Relaxed structures from a DFT study of these cases:
- interstitial H in Mo3Al (Pm-3n)
- off-center H on Al's site in Mo3Al (Pm-3n)
- off-center H on Mo's site in Mo3Al (Pm-3n)

They can include metastable forms and reference structures, such as a clean host or a free molecule. Learned potentials proposed many of the starting structures, and made any amorphous part.

A periodic cell (Al54HMo162), relaxed in r2SCAN:
217
Lattice="14.8408 0 0 0 14.8408 0 0 0 14.8408" pbc="T T T"
Al 9.89 0 0
Mo 7.422 1.237 0
Mo 7.421 3.711 0.001
Mo 12.368 3.711 0.001
Al 4.951 4.948 -0.001
Al 9.894 4.947 0
Mo 2.476 6.187 -0.001
Mo 7.422 6.184 0
Mo 12.365 6.185 -0.001
Mo 2.475 8.657 -0.001
Mo 7.421 8.656 0
Mo 12.367 8.657 -0.001
Al 0 9.89 0
Al 4.949 9.892 -0.001
Al 9.894 9.893 0
Mo 7.421 11.129 0
Mo 12.367 11.129 0
Mo 7.423 13.602 0
Mo 12.358 13.601 0.001
Al 4.962 14.835 0.001
H 1.093 1.093 1.093
Mo 4.953 2.476 1.238
Mo 9.893 2.473 1.237
Mo 14.809 2.514 1.236
Mo 0 7.422 1.237
Mo 4.948 7.42 1.236
Mo 9.894 7.42 1.237
Mo 4.951 12.363 1.237
Mo 9.894 12.366 1.237
Mo 14.839 12.362 1.234
Mo 6.187 -0.001 2.476
Mo 8.657 -0.001 2.475
Al 2.487 2.487 2.487
Al 7.423 2.474 2.474
Al 12.358 2.473 2.479
Mo 6.185 4.947 2.474
Mo 8.657 4.947 2.474
Mo 11.13 4.949 2.474
Mo 13.603 4.948 2.474
Mo 1.238 4.953 2.476
Mo 3.711 4.95 2.473
Al 2.474 7.423 2.474
Al 7.421 7.42 2.474
Al 12.368 7.421 2.474
Mo 1.237 9.893 2.473
Mo 3.712 9.892 2.473
Mo 6.185 9.893 2.474
Mo 8.657 9.893 2.474
Mo 11.13 9.892 2.474
Mo 13.604 9.893 2.473
Al 2.479 12.358 2.473
Al 7.422 12.366 2.474
Al 12.366 12.363 2.475
Mo 1.236 14.809 2.514
Mo 3.721 14.834 2.477
Mo 11.127 14.838 2.475
Mo 13.59 14.834 2.486
Mo 4.95 2.473 3.711
Mo 9.892 2.473 3.712
Mo 14.834 2.477 3.721
Mo 0.001 7.421 3.711
Mo 4.948 7.42 3.71
Mo 9.894 7.42 3.711
Mo 0.001 12.368 3.711
Mo 4.949 12.367 3.711
Mo 9.893 12.367 3.711
Al 9.892 -0.001 4.949
Mo 7.42 1.236 4.948
Mo 7.42 3.71 4.948
Mo 12.367 3.711 4.949
Al 4.947 4.947 4.947
Al 9.893 4.947 4.948
Al -0.001 4.951 4.948
Mo 2.474 6.185 4.947
Mo 7.42 6.184 4.947
Mo 12.366 6.185 4.948
Mo 2.474 8.657 4.947
Mo 7.421 8.657 4.947
Mo 12.367 8.657 4.947
Al 0 9.894 4.947
Al 4.948 9.893 4.947
Al 9.894 9.893 4.947
Mo 2.474 11.13 4.949
Mo 7.421 11.13 4.948
Mo 12.366 11.13 4.949
Mo 2.474 13.603 4.948
Mo 7.421 13.603 4.948
Mo 12.366 13.604 4.947
Al 4.948 -0.001 4.951
Al 14.835 0.001 4.962
Mo 2.476 1.238 4.953
Mo 12.363 1.237 4.951
Mo 2.473 3.711 4.95
Mo -0.001 2.476 6.187
Mo 4.947 2.474 6.185
Mo 9.893 2.474 6.185
Mo 0 7.422 6.184
Mo 4.947 7.42 6.184
Mo 9.894 7.42 6.184
Mo -0.001 12.365 6.185
Mo 4.948 12.366 6.185
Mo 9.894 12.367 6.184
Mo 1.237 0 7.422
Mo 3.711 0.001 7.421
Mo 6.184 0 7.422
Mo 8.656 0 7.421
Mo 11.129 0 7.421
Mo 13.602 0 7.423
Al 2.474 2.474 7.423
Al 7.42 2.474 7.421
Al 12.366 2.474 7.422
Mo 1.236 4.948 7.42
Mo 3.71 4.948 7.42
Mo 6.184 4.947 7.42
Mo 8.657 4.947 7.421
Mo 11.13 4.948 7.421
Mo 13.603 4.948 7.421
Al 2.474 7.421 7.42
Al 7.421 7.421 7.421
Al 12.367 7.421 7.421
Mo 1.237 9.894 7.42
Mo 3.711 9.894 7.42
Mo 6.184 9.894 7.42
Mo 8.657 9.894 7.42
Mo 11.13 9.894 7.421
Mo 13.604 9.894 7.42
Al 2.474 12.368 7.421
Al 7.421 12.367 7.421
Al 12.366 12.367 7.421
Mo -0.001 2.475 8.657
Mo 4.947 2.474 8.657
Mo 9.893 2.474 8.657
Mo 0 7.421 8.656
Mo 4.947 7.421 8.657
Mo 9.894 7.42 8.657
Mo -0.001 12.367 8.657
Mo 4.947 12.367 8.657
Mo 9.893 12.367 8.657
Al 0 0 9.89
Al 4.947 0 9.894
Al 9.893 0 9.894
Mo 2.473 1.237 9.893
Mo 7.42 1.237 9.894
Mo 12.366 1.237 9.894
Mo 2.473 3.712 9.892
Mo 7.42 3.711 9.894
Mo 12.367 3.711 9.893
Al -0.001 4.949 9.892
Al 4.947 4.948 9.893
Al 9.893 4.947 9.894
Mo 2.474 6.185 9.893
Mo 7.42 6.184 9.894
Mo 12.367 6.184 9.894
Mo 2.474 8.657 9.893
Mo 7.42 8.657 9.894
Mo 12.367 8.657 9.893
Al 0 9.894 9.893
Al 4.947 9.894 9.893
Al 9.894 9.894 9.894
Mo 2.474 11.13 9.892
Mo 7.421 11.13 9.894
Mo 12.367 11.131 9.894
Mo 2.473 13.604 9.893
Mo 7.42 13.604 9.894
Mo 12.366 13.604 9.893
Mo 4.949 2.474 11.13
Mo 9.892 2.474 11.13
Mo 14.838 2.475 11.127
Mo 0 7.421 11.129
Mo 4.948 7.421 11.13
Mo 9.894 7.421 11.13
Mo 0 12.367 11.129
Mo 4.949 12.366 11.13
Mo 9.894 12.367 11.131
Mo 3.711 0.001 12.368
Mo 6.185 -0.001 12.365
Mo 8.657 -0.001 12.367
Mo 11.129 0 12.367
Mo 13.601 0.001 12.358
Al 2.473 2.479 12.358
Al 7.421 2.474 12.368
Al 12.363 2.475 12.366
Mo 3.711 4.949 12.367
Mo 6.185 4.948 12.366
Mo 8.657 4.947 12.367
Mo 11.13 4.949 12.366
Mo 13.604 4.947 12.366
Mo 1.237 4.951 12.363
Al 2.474 7.422 12.366
Al 7.421 7.421 12.367
Al 12.367 7.421 12.366
Mo 1.237 9.894 12.366
Mo 3.711 9.893 12.367
Mo 6.184 9.894 12.367
Mo 8.657 9.893 12.367
Mo 11.131 9.894 12.367
Mo 13.604 9.893 12.366
Al 2.475 12.366 12.363
Al 7.421 12.366 12.367
Al 12.367 12.367 12.367
Mo 1.234 14.839 12.362
Mo 4.948 2.474 13.603
Mo 9.893 2.473 13.604
Mo 14.834 2.486 13.59
Mo 0 7.423 13.602
Mo 4.948 7.421 13.603
Mo 9.894 7.42 13.604
Mo 0.001 12.358 13.601
Mo 4.947 12.366 13.604
Mo 9.893 12.366 13.604
Mo 2.514 1.236 14.809
Mo 12.362 1.234 14.839
Mo 2.477 3.721 14.834
Al 0.001 4.962 14.835
Mo 2.475 11.127 14.838
Mo 2.486 13.59 14.834
Al 14.809 14.809 14.809

A periodic cell (Al54HMo162), relaxed in r2SCAN:
217
Lattice="14.8408 0 0 0 14.8408 0 0 0 14.8408" pbc="T T T"
Mo 7.42 1.236 -0.001
Mo 7.42 3.71 0
Al 4.948 4.946 0
Al 9.893 4.946 0
Mo 7.42 6.183 0
Mo 2.474 8.657 -0.001
Mo 7.42 8.656 0
Mo 12.366 8.657 -0.001
Al 0 9.894 0.001
Al 4.948 9.892 -0.001
Al 9.893 9.892 -0.001
Mo 7.42 11.129 -0.001
Mo 2.476 13.601 0.001
Mo 12.365 13.601 0.001
Mo 0 2.529 1.192
Mo 4.946 2.472 1.236
Mo 9.895 2.472 1.236
Mo 0 7.423 1.236
Mo 4.947 7.419 1.236
Mo 9.893 7.419 1.236
Mo 0 12.361 1.237
Mo 4.953 12.364 1.236
Mo 9.888 12.364 1.236
H 0 1.237 2.473
Al 2.477 2.476 2.473
Al 7.42 2.473 2.473
Al 12.364 2.476 2.473
Mo 3.709 4.948 2.473
Mo 6.184 4.946 2.473
Mo 8.657 4.946 2.473
Mo 11.131 4.948 2.473
Mo 1.236 4.953 2.473
Mo 13.605 4.953 2.473
Al 2.473 7.42 2.473
Al 7.42 7.418 2.473
Al 12.368 7.42 2.473
Mo 1.238 9.891 2.473
Mo 3.714 9.886 2.473
Mo 6.184 9.891 2.473
Mo 8.656 9.891 2.473
Mo 11.127 9.886 2.473
Mo 13.603 9.891 2.473
Al 2.486 12.345 2.473
Al 12.355 12.345 2.473
Al 7.42 12.363 2.473
Mo 1.282 14.785 2.473
Mo 3.73 14.835 2.473
Mo 6.188 14.838 2.473
Mo 8.652 14.838 2.473
Mo 11.11 14.835 2.473
Mo 13.559 14.785 2.473
Mo 4.946 2.472 3.71
Mo 9.895 2.472 3.71
Mo 0 7.423 3.711
Mo 4.947 7.419 3.711
Mo 9.893 7.419 3.711
Mo 0 12.361 3.709
Mo 4.953 12.364 3.711
Mo 9.888 12.364 3.711
Mo 0 2.529 3.755
Mo 7.42 1.236 4.948
Mo 2.472 3.714 4.949
Mo 7.42 3.71 4.947
Mo 12.368 3.714 4.949
Al 4.948 4.946 4.947
Al 9.893 4.946 4.947
Mo 2.476 6.186 4.949
Mo 7.42 6.183 4.947
Mo 12.365 6.186 4.949
Mo 2.474 8.657 4.948
Mo 7.42 8.656 4.947
Mo 12.366 8.657 4.948
Al 0 9.894 4.946
Al 4.948 9.892 4.948
Al 9.893 9.892 4.948
Mo 2.476 11.128 4.95
Mo 7.42 11.129 4.948
Mo 12.365 11.128 4.95
Mo 2.476 13.601 4.946
Mo 7.42 13.602 4.949
Mo 12.365 13.601 4.946
Mo 2.478 1.237 4.952
Mo 12.362 1.237 4.952
Al 0 4.969 4.959
Al 0 14.839 4.951
Al 4.95 14.839 4.95
Al 9.891 14.839 4.95
Mo 0 2.479 6.204
Mo 4.947 2.473 6.184
Mo 9.893 2.473 6.184
Mo 0 7.428 6.187
Mo 4.948 7.42 6.184
Mo 9.893 7.42 6.184
Mo 0 12.366 6.183
Mo 4.947 12.366 6.185
Mo 9.893 12.366 6.185
Mo 1.237 0.001 7.419
Mo 3.711 0 7.421
Mo 6.184 0 7.422
Mo 8.657 0 7.422
Mo 11.13 0 7.421
Mo 13.604 0.001 7.419
Al 2.477 2.475 7.423
Al 7.42 2.473 7.421
Al 12.364 2.475 7.423
Mo 1.238 4.95 7.426
Mo 3.711 4.948 7.421
Mo 6.184 4.947 7.42
Mo 8.657 4.947 7.42
Mo 11.129 4.948 7.421
Mo 13.603 4.95 7.426
Al 2.474 7.422 7.421
Al 7.42 7.42 7.421
Al 12.367 7.422 7.421
Mo 1.237 9.895 7.421
Mo 3.711 9.894 7.421
Mo 6.184 9.894 7.421
Mo 8.657 9.894 7.421
Mo 11.13 9.894 7.421
Mo 13.604 9.895 7.421
Al 2.473 12.368 7.422
Al 7.42 12.367 7.421
Al 12.367 12.368 7.422
Mo 0 2.476 8.662
Mo 4.948 2.474 8.657
Mo 9.892 2.474 8.657
Mo 0 7.424 8.658
Mo 4.948 7.421 8.657
Mo 9.893 7.421 8.657
Mo 0 12.368 8.658
Mo 4.947 12.367 8.658
Mo 9.894 12.367 8.658
Al 0 0 9.894
Al 4.947 0 9.894
Al 9.894 0 9.894
Mo 2.474 1.237 9.894
Mo 7.42 1.237 9.894
Mo 12.366 1.237 9.894
Mo 2.475 3.712 9.894
Mo 7.42 3.71 9.894
Mo 12.366 3.712 9.894
Al 4.948 4.947 9.894
Al 9.893 4.947 9.894
Al 0 4.951 9.894
Mo 2.475 6.185 9.894
Mo 7.42 6.184 9.894
Mo 12.366 6.185 9.894
Mo 2.474 8.659 9.894
Mo 7.42 8.657 9.894
Mo 12.367 8.659 9.894
Al 0 9.896 9.894
Al 4.947 9.894 9.894
Al 9.894 9.894 9.894
Mo 2.474 11.131 9.894
Mo 7.42 11.13 9.894
Mo 12.367 11.131 9.894
Mo 2.474 13.605 9.894
Mo 7.42 13.604 9.894
Mo 12.367 13.605 9.894
Mo 0 2.476 11.126
Mo 4.948 2.474 11.13
Mo 9.892 2.474 11.13
Mo 0 7.424 11.13
Mo 4.948 7.421 11.13
Mo 9.893 7.421 11.13
Mo 0 12.368 11.13
Mo 4.947 12.367 11.13
Mo 9.894 12.367 11.13
Mo 1.237 0.001 12.368
Mo 3.711 0 12.367
Mo 6.184 0 12.366
Mo 8.657 0 12.366
Mo 11.13 0 12.367
Mo 13.604 0.001 12.368
Al 2.477 2.475 12.364
Al 7.42 2.473 12.367
Al 12.364 2.475 12.364
Mo 1.238 4.95 12.362
Mo 3.711 4.948 12.367
Mo 6.184 4.947 12.367
Mo 8.657 4.947 12.367
Mo 11.129 4.948 12.367
Mo 13.603 4.95 12.362
Al 2.474 7.422 12.366
Al 7.42 7.42 12.367
Al 12.367 7.422 12.366
Mo 1.237 9.895 12.367
Mo 3.711 9.894 12.366
Mo 6.184 9.894 12.367
Mo 8.657 9.894 12.367
Mo 11.13 9.894 12.366
Mo 13.604 9.895 12.367
Al 2.473 12.368 12.366
Al 7.42 12.367 12.367
Al 12.367 12.368 12.366
Mo 0 2.479 13.584
Mo 4.947 2.473 13.603
Mo 9.893 2.473 13.603
Mo 0 7.428 13.601
Mo 4.948 7.42 13.603
Mo 9.893 7.42 13.603
Mo 0 12.366 13.605
Mo 4.947 12.366 13.603
Mo 9.893 12.366 13.603
Mo 2.478 1.237 14.836
Mo 12.362 1.237 14.836
Mo 2.472 3.714 14.838
Mo 12.368 3.714 14.838
Al 0 4.969 14.828
Mo 2.476 6.186 14.838
Mo 12.365 6.186 14.838
Mo 2.476 11.128 14.838
Mo 12.365 11.128 14.838
Mo 7.42 13.602 14.839
Al 0 14.839 14.837
Al 4.95 14.839 14.838
Al 9.891 14.839 14.838

A periodic cell (Al54HMo162), relaxed in r2SCAN:
217
Lattice="14.8408 0 0 0 14.8408 0 0 0 14.8408" pbc="T T T"
Mo 7.42 1.237 -0.001
Mo 2.473 3.715 -0.001
Mo 7.42 3.71 0
Mo 12.367 3.715 -0.001
Al 4.948 4.947 -0.001
Al 9.893 4.947 -0.001
Mo 7.42 6.184 0
Mo 2.475 8.66 -0.001
Mo 7.42 8.657 0
Mo 12.366 8.66 -0.001
Al 0 9.891 0.001
Al 4.948 9.894 0
Al 9.893 9.894 0
Mo 2.474 11.131 0
Mo 7.42 11.13 -0.001
Mo 12.367 11.131 0
Mo 2.476 13.606 -0.001
Mo 7.42 13.603 -0.001
Mo 12.364 13.606 -0.001
Mo 0 2.548 1.223
Mo 4.948 2.474 1.238
Mo 9.893 2.474 1.238
Mo 0 7.426 1.237
Mo 4.948 7.42 1.236
Mo 9.893 7.42 1.236
Mo 0 12.354 1.24
Mo 4.95 12.365 1.237
Mo 9.891 12.365 1.237
H 0 0.802 1.52
Al 2.474 2.474 2.476
Al 7.42 2.474 2.474
Al 12.367 2.474 2.476
Mo 3.71 4.948 2.473
Mo 6.184 4.947 2.474
Mo 8.657 4.947 2.474
Mo 11.131 4.948 2.473
Mo 1.238 4.95 2.471
Mo 13.603 4.95 2.471
Al 2.473 7.421 2.473
Al 7.42 7.419 2.474
Al 12.367 7.421 2.473
Mo 1.238 9.894 2.474
Mo 3.712 9.89 2.474
Mo 6.184 9.892 2.474
Mo 8.657 9.892 2.474
Mo 11.129 9.89 2.474
Mo 13.603 9.894 2.474
Al 2.48 12.358 2.474
Al 7.42 12.364 2.473
Al 12.361 12.358 2.474
Mo 1.279 14.814 2.521
Mo 3.729 14.838 2.475
Mo 6.189 14.839 2.476
Mo 8.652 14.839 2.476
Mo 11.112 14.838 2.475
Mo 13.562 14.814 2.521
Mo 0 2.479 3.732
Mo 4.948 2.473 3.711
Mo 9.893 2.473 3.711
Mo 0 7.422 3.711
Mo 4.947 7.42 3.71
Mo 9.894 7.42 3.71
Mo 0 12.365 3.713
Mo 4.951 12.366 3.712
Mo 9.89 12.366 3.712
Mo 7.42 1.236 4.949
Mo 2.475 3.71 4.948
Mo 7.42 3.71 4.948
Mo 12.366 3.71 4.948
Al 4.948 4.947 4.947
Al 9.893 4.947 4.947
Al 0 4.951 4.946
Mo 2.475 6.184 4.947
Mo 7.42 6.183 4.947
Mo 12.366 6.184 4.947
Mo 2.474 8.656 4.947
Mo 7.42 8.656 4.947
Mo 12.367 8.656 4.947
Al 0 9.893 4.947
Al 4.948 9.893 4.947
Al 9.893 9.893 4.947
Mo 2.476 11.129 4.95
Mo 7.42 11.129 4.948
Mo 12.365 11.129 4.95
Mo 2.477 13.601 4.948
Mo 7.42 13.603 4.948
Mo 12.364 13.601 4.948
Al 4.95 -0.001 4.951
Al 9.891 -0.001 4.951
Mo 2.479 1.237 4.951
Mo 12.362 1.237 4.951
Al 0 14.839 4.967
Mo 0 2.478 6.191
Mo 4.949 2.474 6.185
Mo 9.892 2.474 6.185
Mo 0 7.422 6.184
Mo 4.948 7.42 6.184
Mo 9.893 7.42 6.184
Mo 0 12.365 6.187
Mo 4.949 12.366 6.185
Mo 9.892 12.366 6.185
Mo 1.24 0.001 7.42
Mo 3.713 0 7.423
Mo 6.185 0 7.423
Mo 8.656 0 7.423
Mo 11.128 0 7.423
Mo 13.601 0.001 7.42
Al 2.476 2.474 7.422
Al 7.42 2.474 7.422
Al 12.365 2.474 7.422
Mo 1.237 4.947 7.419
Mo 3.711 4.947 7.42
Mo 6.184 4.947 7.42
Mo 8.657 4.947 7.42
Mo 11.13 4.947 7.42
Mo 13.603 4.947 7.419
Al 2.474 7.42 7.42
Al 7.42 7.42 7.421
Al 12.367 7.42 7.42
Mo 1.237 9.894 7.421
Mo 3.711 9.893 7.421
Mo 6.184 9.893 7.421
Mo 8.657 9.893 7.421
Mo 11.13 9.893 7.421
Mo 13.603 9.894 7.421
Al 2.475 12.367 7.422
Al 7.42 12.367 7.422
Al 12.366 12.367 7.422
Mo 0 2.476 8.658
Mo 4.948 2.474 8.658
Mo 9.893 2.474 8.658
Mo 0 7.422 8.656
Mo 4.947 7.421 8.657
Mo 9.894 7.421 8.657
Mo 0 12.365 8.657
Mo 4.948 12.367 8.658
Mo 9.893 12.367 8.658
Al 0 0.001 9.885
Al 4.947 0 9.895
Al 9.894 0 9.895
Mo 2.474 1.238 9.893
Mo 7.42 1.237 9.895
Mo 12.366 1.238 9.893
Mo 2.475 3.712 9.893
Mo 7.42 3.711 9.894
Mo 12.366 3.712 9.893
Al 0 4.949 9.89
Al 4.947 4.947 9.893
Al 9.893 4.947 9.893
Mo 2.474 6.185 9.893
Mo 7.42 6.184 9.894
Mo 12.367 6.185 9.893
Mo 2.474 8.658 9.893
Mo 7.42 8.657 9.894
Mo 12.367 8.658 9.893
Al 0 9.894 9.894
Al 4.947 9.894 9.894
Al 9.894 9.894 9.894
Mo 2.474 11.131 9.894
Mo 7.42 11.13 9.894
Mo 12.367 11.131 9.894
Mo 2.475 13.604 9.894
Mo 7.42 13.604 9.895
Mo 12.366 13.604 9.894
Mo 0 2.475 11.128
Mo 4.947 2.474 11.131
Mo 9.893 2.474 11.131
Mo 0 7.422 11.128
Mo 4.947 7.421 11.13
Mo 9.893 7.421 11.13
Mo 0 12.369 11.129
Mo 4.947 12.367 11.131
Mo 9.894 12.367 11.131
Mo 1.239 0.002 12.354
Mo 3.711 0.001 12.368
Mo 6.184 0 12.366
Mo 8.657 0 12.366
Mo 11.129 0.001 12.368
Mo 13.602 0.002 12.354
Al 2.474 2.477 12.365
Al 7.42 2.474 12.368
Al 12.367 2.477 12.365
Mo 3.711 4.949 12.366
Mo 6.184 4.947 12.367
Mo 8.657 4.947 12.367
Mo 11.13 4.949 12.366
Mo 1.238 4.951 12.361
Mo 13.603 4.951 12.361
Al 2.474 7.422 12.366
Al 7.42 7.42 12.367
Al 12.367 7.422 12.366
Mo 1.237 9.895 12.366
Mo 3.711 9.894 12.366
Mo 6.184 9.894 12.367
Mo 8.657 9.894 12.367
Mo 11.13 9.894 12.366
Mo 13.603 9.895 12.366
Al 2.474 12.368 12.367
Al 7.42 12.367 12.367
Al 12.367 12.368 12.367
Mo 0 2.485 13.598
Mo 4.945 2.473 13.605
Mo 9.895 2.473 13.605
Mo 0 7.429 13.6
Mo 4.948 7.421 13.603
Mo 9.893 7.421 13.603
Mo 0 12.354 13.601
Mo 4.947 12.367 13.604
Mo 9.893 12.367 13.604
Al 4.953 -0.001 14.839
Al 9.888 -0.001 14.839
Mo 2.484 1.238 14.834
Mo 12.356 1.238 14.834
Al 0 4.979 14.825
Mo 2.477 6.187 14.839
Mo 12.364 6.187 14.839
Al 0 14.799 14.771

A periodic cell (Al53HMo162), relaxed in r2SCAN:
216
Lattice="14.8408 0 0 0 14.8408 0 0 0 14.8408" pbc="T T T"
Al 4.92 0.002 0.001
Mo 2.43 1.22 0.004
Mo 7.422 1.231 0
Mo 2.477 3.705 0.002
Mo 7.421 3.707 0
Mo 12.366 3.701 0.001
Al 0.001 4.92 0.002
Al 4.947 4.947 0
Al 9.897 4.945 0
Mo 2.471 6.182 0.001
Mo 7.421 6.182 0
Mo 12.372 6.181 0
Mo 2.468 8.66 -0.001
Mo 7.42 8.658 0
Mo 12.371 8.66 -0.001
Al 4.946 9.895 0
Al 9.895 9.894 0
Mo 2.477 11.136 0.001
Mo 7.42 11.134 0
Mo 12.361 11.139 -0.001
Mo 7.421 13.609 0
H 0.68 0.68 0.68
Mo 0.004 2.43 1.22
Mo 4.948 2.472 1.235
Mo 9.898 2.47 1.236
Mo 0 7.422 1.231
Mo 4.946 7.421 1.236
Mo 9.894 7.42 1.236
Mo 4.943 12.37 1.236
Mo 9.894 12.368 1.235
Mo 14.839 12.407 1.222
Mo 1.22 0.004 2.43
Mo 13.603 14.833 2.44
Mo 3.705 0.002 2.477
Mo 6.182 0.001 2.471
Mo 8.66 -0.001 2.468
Mo 11.136 0.001 2.477
Al 2.481 2.481 2.481
Al 7.423 2.472 2.472
Al 12.376 2.473 2.47
Mo 1.235 4.948 2.472
Mo 3.71 4.948 2.473
Mo 6.184 4.946 2.473
Mo 8.658 4.947 2.472
Mo 11.131 4.945 2.473
Mo 13.604 4.95 2.472
Al 2.472 7.423 2.472
Al 7.42 7.421 2.473
Al 12.368 7.423 2.471
Mo 1.236 9.898 2.47
Mo 3.709 9.898 2.473
Mo 6.183 9.895 2.473
Mo 8.657 9.895 2.473
Mo 11.131 9.896 2.472
Mo 13.606 9.897 2.47
Al 2.47 12.376 2.473
Al 7.419 12.369 2.472
Al 12.368 12.369 2.468
Mo 0.002 2.477 3.705
Mo 4.948 2.473 3.71
Mo 9.898 2.473 3.709
Mo 0 7.421 3.707
Mo 4.946 7.421 3.709
Mo 9.895 7.42 3.709
Mo 0.001 12.366 3.701
Mo 4.944 12.368 3.71
Mo 9.895 12.368 3.709
Al 0.002 0.001 4.92
Al 4.947 0 4.947
Al 9.895 0 4.946
Mo 2.472 1.235 4.948
Mo 7.421 1.236 4.946
Mo 12.37 1.236 4.943
Mo 2.473 3.71 4.948
Mo 7.421 3.709 4.946
Mo 12.368 3.71 4.944
Al 0 4.947 4.947
Al 4.947 4.947 4.947
Al 9.894 4.947 4.947
Mo 2.473 6.184 4.946
Mo 7.421 6.184 4.946
Mo 12.368 6.183 4.946
Mo 2.472 8.658 4.947
Mo 7.42 8.657 4.946
Mo 12.368 8.658 4.946
Al 0 9.897 4.945
Al 4.947 9.894 4.947
Al 9.894 9.894 4.946
Mo 2.473 11.131 4.945
Mo 7.42 11.132 4.946
Mo 12.367 11.132 4.945
Mo 2.472 13.604 4.95
Mo 7.42 13.605 4.946
Mo 12.371 13.606 4.941
Mo 0.001 2.471 6.182
Mo 4.946 2.473 6.184
Mo 9.895 2.473 6.183
Mo 0 7.421 6.182
Mo 4.946 7.421 6.184
Mo 9.894 7.421 6.183
Mo 0 12.372 6.181
Mo 4.946 12.368 6.183
Mo 9.895 12.368 6.183
Mo 1.231 0 7.422
Mo 3.707 0 7.421
Mo 6.182 0 7.421
Mo 8.658 0 7.42
Mo 11.134 0 7.42
Mo 13.609 0 7.421
Al 2.472 2.472 7.423
Al 7.421 2.473 7.42
Al 12.369 2.472 7.419
Mo 1.236 4.946 7.421
Mo 3.709 4.946 7.421
Mo 6.184 4.946 7.421
Mo 8.657 4.946 7.42
Mo 11.132 4.946 7.42
Mo 13.605 4.946 7.42
Al 2.473 7.42 7.421
Al 7.42 7.42 7.42
Al 12.368 7.42 7.42
Mo 1.236 9.894 7.42
Mo 3.709 9.895 7.42
Mo 6.183 9.894 7.421
Mo 8.657 9.894 7.42
Mo 11.131 9.894 7.42
Mo 13.604 9.895 7.42
Al 2.471 12.368 7.423
Al 7.42 12.368 7.42
Al 12.368 12.368 7.42
Mo -0.001 2.468 8.66
Mo 4.947 2.472 8.658
Mo 9.895 2.473 8.657
Mo 0 7.42 8.658
Mo 4.946 7.42 8.657
Mo 9.894 7.42 8.657
Mo -0.001 12.371 8.66
Mo 4.946 12.368 8.658
Mo 9.894 12.368 8.657
Al 4.945 0 9.897
Al 9.894 0 9.895
Mo 2.47 1.236 9.898
Mo 7.42 1.236 9.894
Mo 12.368 1.235 9.894
Mo 2.473 3.709 9.898
Mo 7.42 3.709 9.895
Mo 12.368 3.709 9.895
Al 0 4.946 9.895
Al 4.947 4.947 9.894
Al 9.894 4.946 9.894
Mo 2.473 6.183 9.895
Mo 7.421 6.183 9.894
Mo 12.368 6.183 9.895
Mo 2.473 8.657 9.895
Mo 7.42 8.657 9.894
Mo 12.368 8.657 9.894
Al 0 9.895 9.894
Al 4.946 9.894 9.894
Al 9.894 9.894 9.894
Mo 2.472 11.131 9.896
Mo 7.42 11.131 9.894
Mo 12.368 11.131 9.895
Mo 2.47 13.606 9.897
Mo 7.42 13.604 9.895
Mo 12.368 13.605 9.895
Al 14.838 14.839 9.929
Mo 0.001 2.477 11.136
Mo 4.945 2.473 11.131
Mo 9.896 2.472 11.131
Mo 0 7.42 11.134
Mo 4.946 7.42 11.132
Mo 9.894 7.42 11.131
Mo -0.001 12.361 11.139
Mo 4.945 12.367 11.132
Mo 9.895 12.368 11.131
Mo 3.701 0.001 12.366
Mo 6.181 0 12.372
Mo 8.66 -0.001 12.371
Mo 11.139 -0.001 12.361
Al 2.473 2.47 12.376
Al 7.423 2.471 12.368
Al 12.369 2.468 12.368
Mo 1.236 4.943 12.37
Mo 3.71 4.944 12.368
Mo 6.183 4.946 12.368
Mo 8.658 4.946 12.368
Mo 11.132 4.945 12.367
Mo 13.606 4.941 12.371
Al 2.472 7.419 12.369
Al 7.42 7.42 12.368
Al 12.368 7.42 12.368
Mo 1.235 9.894 12.368
Mo 3.709 9.895 12.368
Mo 6.183 9.895 12.368
Mo 8.657 9.894 12.368
Mo 11.131 9.895 12.368
Mo 13.605 9.895 12.368
Al 2.468 12.368 12.369
Al 7.42 12.368 12.368
Al 12.369 12.369 12.369
Mo 1.222 14.839 12.407
Mo 13.617 14.837 12.417
Mo 14.833 2.44 13.603
Mo 4.95 2.472 13.604
Mo 9.897 2.47 13.606
Mo 0 7.421 13.609
Mo 4.946 7.42 13.605
Mo 9.895 7.42 13.604
Mo 4.941 12.371 13.606
Mo 9.895 12.368 13.605
Mo 14.837 12.417 13.617
Mo 12.407 1.222 14.839
Al 14.839 9.929 14.838
Mo 2.44 13.603 14.833
Mo 12.417 13.617 14.837
Al 9.929 14.838 14.839
